Relaxed surfaces of HfRuSb (F-43m)

Miller indices refer to the conventional cell with roughly a = 6.3 Å. A slab's termination, or an adsorbate's site, needn't be the most stable one. Unless it was free, the lattice is the bulk crystal's, which may come from another functional.

A (111) slab (2 Hf, 2 Ru and 2 Sb atoms), relaxed in RPBE with the first 3 atoms held:
6
Lattice="4.4972 0 0 -2.2486 3.8947 0 0 0 20.508" pbc="T T F"
Sb 0 2.596 6.397
Ru 2.249 1.298 7.168
Hf 0 0 8.086
Sb 2.249 1.298 9.885
Ru 0 0 10.798
Hf 0 2.596 11.609

A (111) slab (2 Hf, 2 Ru and 2 Sb atoms), relaxed in RPBE with the first 3 atoms held:
6
Lattice="4.4972 0 0 -2.2486 3.8947 0 0 0 20.508" pbc="T T F"
Hf 0 2.596 6.364
Ru 0 0 7.168
Sb 2.249 1.298 8.086
Hf 0 0 9.86
Ru 2.249 1.298 10.821
Sb 0 2.596 11.578

A (111) slab with H added as an adsorbate (1 H, 6 Hf, 6 Ru and 6 Sb atoms), relaxed in RPBE with the first 9 atoms held:
19
Lattice="0 7.7894 0 -6.7458 3.8947 0 0 0 20.508" pbc="T T F"
Sb -4.497 2.596 6.397
Sb 0 2.596 6.397
Sb -2.249 6.491 6.397
Ru -2.249 1.298 7.168
Ru -4.497 5.193 7.168
Ru 0 5.193 7.168
Hf 0 0 8.086
Hf -2.249 3.895 8.086
Hf -4.497 7.789 8.086
Sb -4.5 5.212 9.887
Sb -6.731 9.076 9.887
Sb -2.274 9.073 9.868
Ru -2.257 3.894 10.786
Ru -0.005 7.782 10.786
Ru -4.464 7.809 10.952
Hf -4.477 2.608 11.607
Hf -0.066 2.558 11.584
Hf -2.229 6.502 11.607
H -5.157 7.409 12.514

A (111) slab with H added as an adsorbate (1 H, 6 Hf, 6 Ru and 6 Sb atoms), relaxed in RPBE with the first 9 atoms held:
19
Lattice="0 7.7894 0 -6.7458 3.8947 0 0 0 20.508" pbc="T T F"
Sb -4.497 2.596 6.397
Sb 0 2.596 6.397
Sb -2.249 6.491 6.397
Ru -2.249 1.298 7.168
Ru -4.497 5.193 7.168
Ru 0 5.193 7.168
Hf 0 0 8.086
Hf -2.249 3.895 8.086
Hf -4.497 7.789 8.086
Sb -2.244 1.295 9.867
Sb -4.511 5.182 9.885
Sb -6.743 9.106 9.885
Ru -2.24 3.902 10.791
Ru -4.499 7.778 10.791
Ru -6.729 3.885 10.928
Hf -4.498 2.597 11.588
Hf -0.003 2.622 11.612
Hf -2.273 6.481 11.612
H -0.732 0.423 12.439
